Relaxed structures from a DFT study of a vacancy of Al in AlAs (F-43m)

They can include metastable forms, forms that only their symmetry keeps from distorting, and reference structures, such as a clean host or a free molecule. Many lattices were held, and may come from another functional. Learned potentials proposed many of the starting structures, and made any amorphous part.

A supercell with the defect (107 Al and 108 As atoms, charge -3), relaxed in r2SCAN:
215
Lattice="0 0 17.0359 0 17.0361 0 -17.0361 0 0" pbc="T T T"
Al -11.396 0.001 -0.001
Al -5.64 -0.001 0.001
Al -8.518 2.832 0
Al 0.001 5.64 0.001
Al -11.365 5.671 0.007
Al -14.204 8.519 0
Al -8.518 8.518 -0.001
Al -2.832 8.518 0
Al -5.671 11.365 0.007
Al -0.001 11.396 -0.001
Al -8.518 14.204 0
Al -14.27 2.766 0.086
Al -2.766 14.27 0.086
As -15.743 1.299 1.293
As -1.298 15.743 1.293
As -9.945 1.416 1.415
As -4.221 1.413 1.414
As -1.413 4.221 1.414
As -12.782 4.255 1.411
As -7.094 4.254 1.421
As -15.62 7.092 1.416
As -9.938 7.101 1.419
As -4.254 7.094 1.421
As -12.784 9.945 1.42
As -7.101 9.937 1.419
As -1.416 9.945 1.415
As -15.626 12.819 1.41
As -9.945 12.784 1.42
As -4.255 12.782 1.411
As -12.819 15.626 1.41
As -7.092 15.62 1.416
Al -8.518 0 2.832
Al -14.274 0.089 2.762
Al -16.95 2.766 2.766
Al -11.372 2.838 2.838
Al -5.65 2.815 2.816
Al -14.198 5.664 2.838
Al -8.517 5.673 2.835
Al -2.815 5.65 2.816
Al -11.365 8.521 2.835
Al -5.673 8.517 2.835
Al 0 8.518 2.832
Al -14.223 11.389 2.813
Al -8.521 11.365 2.835
Al -2.838 11.372 2.838
Al -11.389 14.223 2.813
Al -5.665 14.198 2.838
Al -0.088 14.274 2.762
Al -2.766 16.95 2.766
As -1.414 1.414 4.221
As -12.787 12.787 4.249
As -15.626 15.626 4.217
As -12.783 1.411 4.253
As -7.094 1.421 4.254
As -15.625 4.255 4.254
As -9.939 4.259 4.258
As -4.251 4.251 4.251
As -12.778 7.098 4.258
As -7.097 7.097 4.258
As -1.421 7.094 4.254
As -15.616 9.945 4.252
As -9.94 9.94 4.257
As -4.259 9.939 4.258
As -7.098 12.778 4.258
As -1.411 12.783 4.253
As -9.945 15.616 4.252
As -4.255 15.625 4.254
Al -0.001 0 5.64
Al -14.223 14.223 5.647
Al -11.367 0.008 5.669
Al -14.198 2.838 5.664
Al -8.517 2.836 5.673
Al -2.815 2.815 5.651
Al -17.029 5.671 5.671
Al -11.359 5.677 5.677
Al -5.669 5.669 5.669
Al -14.201 8.521 5.671
Al -8.518 8.518 5.675
Al -2.836 8.517 5.673
Al -11.368 11.368 5.668
Al -5.677 11.359 5.677
Al -0.008 11.367 5.669
Al -8.521 14.201 5.671
Al -2.838 14.198 5.664
Al -5.671 17.029 5.671
As -15.621 1.416 7.091
As -9.937 1.419 7.099
As -4.254 1.421 7.094
As -12.778 4.259 7.097
As -7.096 4.258 7.097
As -1.421 4.254 7.094
As -15.617 7.101 7.098
As -9.937 7.1 7.099
As -4.258 7.096 7.097
As -12.779 9.94 7.096
As -7.1 9.937 7.099
As -1.419 9.937 7.099
As -15.616 12.784 7.091
As -9.94 12.779 7.096
As -4.259 12.778 7.097
As -12.784 15.616 7.091
As -7.101 15.617 7.098
As -1.416 15.621 7.091
Al -14.204 0 8.518
Al -8.518 0.001 8.518
Al -2.832 0 8.518
Al -11.363 2.836 8.519
Al -5.672 2.835 8.518
Al 0 2.832 8.518
Al -14.201 5.673 8.519
Al -8.518 5.675 8.518
Al -2.835 5.672 8.518
Al -11.361 8.518 8.518
Al -5.675 8.518 8.518
Al -0.001 8.518 8.518
Al -14.201 11.365 8.515
Al -8.518 11.361 8.518
Al -2.836 11.363 8.519
Al -11.365 14.201 8.515
Al -5.673 14.201 8.519
Al 0 14.204 8.518
As -12.782 1.421 9.942
As -7.098 1.417 9.938
As -1.415 1.415 9.945
As -15.615 4.254 9.942
As -9.939 4.258 9.94
As -4.257 4.257 9.942
As -12.778 7.097 9.939
As -7.099 7.099 9.937
As -1.417 7.098 9.938
As -15.617 9.938 9.935
As -9.937 9.938 9.936
As -4.258 9.939 9.94
As -12.778 12.778 9.938
As -7.097 12.778 9.939
As -1.421 12.782 9.942
As -15.62 15.62 9.944
As -9.938 15.618 9.935
As -4.254 15.615 9.942
Al -5.668 0.007 11.368
Al 0.001 -0.001 11.396
Al -14.22 2.815 11.386
Al -8.518 2.835 11.364
Al -2.836 2.836 11.374
Al -11.367 5.669 11.367
Al -5.676 5.676 11.36
Al -0.007 5.668 11.368
Al -14.201 8.517 11.363
Al -8.518 8.518 11.361
Al -2.835 8.518 11.364
Al -17.029 11.365 11.365
Al -11.359 11.359 11.359
Al -5.669 11.367 11.367
Al -14.198 14.198 11.371
Al -8.517 14.201 11.363
Al -2.815 14.22 11.386
Al -11.365 17.029 11.365
As -15.622 1.413 12.815
As -9.942 1.421 12.782
As -4.251 1.409 12.785
As -12.785 4.251 12.785
As -7.094 4.257 12.779
As -1.409 4.251 12.785
As -15.615 7.094 12.782
As -9.939 7.096 12.778
As -4.257 7.095 12.779
As -12.778 9.939 12.777
As -7.096 9.939 12.778
As -1.421 9.942 12.782
As -15.625 12.782 12.78
As -9.939 12.778 12.777
As -4.251 12.785 12.785
As -12.782 15.625 12.781
As -7.094 15.615 12.782
As -1.413 15.622 12.815
Al -8.518 0 14.204
Al -11.386 2.815 14.221
Al -5.662 2.836 14.2
Al -14.22 5.65 14.221
Al -8.518 5.672 14.201
Al -2.836 5.662 14.2
Al -11.363 8.517 14.2
Al -5.672 8.518 14.201
Al 0 8.518 14.204
Al -14.198 11.372 14.198
Al -8.517 11.363 14.2
Al -2.815 11.386 14.221
Al -11.372 14.198 14.198
Al -5.65 14.22 14.221
Al -2.761 0.083 14.275
Al -0.083 2.761 14.275
Al -16.95 14.27 14.27
Al -14.27 16.95 14.27
As -12.816 1.414 15.622
As -7.091 1.415 15.62
As -15.622 4.221 15.623
As -9.942 4.254 15.615
As -4.251 4.251 15.627
As -12.782 7.094 15.615
As -7.098 7.098 15.619
As -1.415 7.091 15.62
As -15.621 9.945 15.62
As -9.937 9.937 15.617
As -4.254 9.942 15.615
As -12.783 12.783 15.625
As -7.094 12.782 15.615
As -1.414 12.816 15.622
As -9.945 15.621 15.62
As -4.221 15.622 15.623
As -1.29 1.29 15.746
As -15.743 15.743 15.738
Al -14.274 14.274 16.948
Al -2.761 2.761 16.953
Al -5.668 5.668 17.029
Al -11.367 11.367 17.028
